Relaxed point defects in CaCe2PN5 (I4/mcm)

Each is one defect in a periodic cell, named by the atoms that it adds and removes. Nearby atoms may have rearranged, and its site needn't be the most stable one. Unless it was free, the lattice is the bulk crystal's, which may come from another functional.

One Ca vacancy (Ca9Ce20N50P10), relaxed in r2SCAN:
89
Lattice="0 0 10.5667 -9.9852 -3.3284 -5.2833 3.3284 -9.9852 5.2833" pbc="T T T"
N -7.968 -4.631 -3.125
P -6.844 -3.482 -2.525
N -8.73 -5.402 -2.111
N -7.553 -9.072 -1.582
N -5.82 -4.262 -1.512
Ce -5.453 -2.082 -0.057
Ce -5.445 -8.716 -0.003
N -6.666 -6.672 0.036
Ce -4.592 -5.386 0.03
N -3.381 -3.316 -0.005
Ce -2.093 -1.206 0.034
Ce -7.951 -4.516 0.083
N -4.168 -7.477 1.517
N -9.152 -5.754 1.536
N -0.958 -2.504 1.493
N -5.767 -10.74 1.568
N -7.649 -9.103 1.594
N -5.819 -4.223 1.621
N -2.337 -5.686 1.744
P 0.104 -3.171 2.532
P -6.687 -9.922 2.648
Ca 0.072 -6.731 2.595
P -3.307 -6.644 2.647
Ca -3.381 -3.197 2.611
Ca -3.441 -9.922 2.681
Ca -6.641 -6.641 2.655
P -6.694 -3.286 2.652
N -1.056 -10.917 3.496
N -5.772 -8.991 3.651
N -2.495 -7.606 3.698
N -4.241 -5.795 3.696
N -7.575 -4.17 3.74
N -5.795 -2.382 3.688
N -2.635 -0.918 3.701
N -4.152 -12.361 3.773
N 0.774 -9.115 3.758
N -0.57 -3.797 3.87
Ce -5.487 -11.237 5.24
N -0.057 -6.552 5.185
Ce -8.78 -5.393 5.213
Ce -2.053 -5.368 5.238
Ce -5.39 -4.598 5.229
N -3.383 -9.937 5.315
Ce -7.907 -8.714 5.258
Ce -1.299 -8.74 5.274
Ce -4.57 -7.892 5.298
N -6.693 -6.588 5.276
Ce 1.257 -4.571 5.294
N -3.355 -3.331 5.279
Ce -1.304 -1.966 5.251
Ce 2.047 -7.916 5.372
N -6.193 -2.865 6.688
N -0.932 -10.873 6.802
N -5.841 -9.079 6.827
N -2.389 -7.445 6.841
N -4.26 -12.407 6.862
N 0.688 -8.956 6.893
N -4.245 -5.748 6.885
N -0.936 -4.225 6.883
N -2.458 -0.845 6.852
P -6.696 -9.977 7.914
Ca -3.396 -10.019 7.937
P -0.122 -9.962 7.914
Ca -6.577 -6.735 7.918
P -3.332 -6.635 7.923
Ca -0.069 -6.608 7.895
Ca -3.286 -3.385 7.946
P -0.048 -3.301 7.912
N -4.207 -7.599 8.94
N -5.752 -10.826 8.966
N -1.055 -9.123 8.982
N 2.408 -7.407 9.043
N -2.491 -5.738 9.022
N 0.891 -4.133 8.976
N -0.948 -2.409 8.961
Ce 1.21 -8.721 10.461
N -0.03 -6.64 10.505
Ce -4.69 -12.043 10.604
Ce -1.344 -11.215 10.601
N 3.313 -9.956 10.646
Ce -2.103 -7.871 10.566
Ce -1.247 -4.555 10.597
N -3.326 -10.046 10.669
N -0.849 -8.997 12.105
N 0.884 -4.213 12.105
N 2.365 -7.557 12.181
P -0.06 -9.963 13.18
Ca 3.2 -9.899 13.196
N 3.242 -9.94 15.755
